Relaxed surfaces of InAlB2O6 (R-3)

Miller indices refer to the conventional cell with roughly a = 4.7 Å, c = 14.6 Å. A slab's termination, or an adsorbate's site, needn't be the most stable one. Unless it was free, the lattice is the bulk crystal's, which may come from another functional.

A (10-14) slab (4 Al, 8 B, 4 In and 24 O atoms), relaxed in r2SCAN:
40
Lattice="4.6468 0 0 0 7.2528 0 0 0 24.2805" pbc="T T F"
O 4.015 6.427 7.195
O 0.898 2.823 7.403
B 4.6 0.165 7.889
O 1.352 0.284 7.957
O 3.321 3.56 7.964
B 0.067 3.633 8.069
In 2.376 5.567 8.133
Al 2.255 1.975 8.22
O 3.828 1.043 8.684
O 0.602 4.61 8.949
O 1.747 2.218 9.967
O 3.133 5.836 10.134
In 4.607 1.261 10.742
B 2.333 3.188 10.754
O 3.706 3.257 10.793
Al 0.024 4.91 10.76
O 0.963 6.579 10.753
B 2.33 6.653 10.892
O 1.552 4.026 11.5
O 2.896 0.344 11.711
O 4.074 5.23 12.57
O 0.771 1.549 12.78
B 4.641 6.174 13.388
Al 2.299 0.665 13.52
O 3.265 2.317 13.488
B 4.637 2.386 13.526
In 2.363 4.313 13.538
O 1.361 6.248 13.527
O 3.837 6.991 14.147
O 0.577 3.356 14.314
O 1.721 0.964 15.332
O 3.142 4.531 15.597
In 4.594 0.007 16.147
Al 0.068 3.599 16.061
B 2.256 1.941 16.212
O 3.649 2.014 16.316
O 0.972 5.29 16.324
B 2.37 5.409 16.392
O 1.426 2.751 16.877
O 2.956 6.4 17.085

A (01-12) slab (3 Al, 6 B, 3 In and 18 O atoms), relaxed in r2SCAN:
30
Lattice="4.6468 0 0 0 5.5687 0 0 0 24.8073" pbc="T T F"
O 1.159 4.539 7.43
B 4.505 4.556 7.702
O 3.644 0.101 7.892
O 3.761 3.421 8.054
Al 2.329 4.451 8.794
In 4.589 1.679 8.891
O 1.714 2.738 9.537
O 0.921 5.454 9.764
O 3.331 4.875 10.462
B 0.051 4.833 10.628
B 2.293 2.208 10.683
O 3.664 2.145 10.775
O 1.524 1.68 11.687
O 0.593 4.202 11.727
Al 0 2.537 12.404
In 2.323 5.321 12.404
O 4.054 0.872 13.081
O 3.123 3.394 13.12
O 0.983 2.929 14.032
B 2.354 2.866 14.125
B 4.595 0.24 14.179
O 1.316 0.199 14.345
O 3.726 5.189 15.043
O 2.932 2.335 15.271
In 0.058 3.395 15.916
Al 2.318 0.623 16.013
O 0.885 1.653 16.753
O 1.002 4.973 16.915
B 0.142 0.518 17.106
O 3.488 0.535 17.377
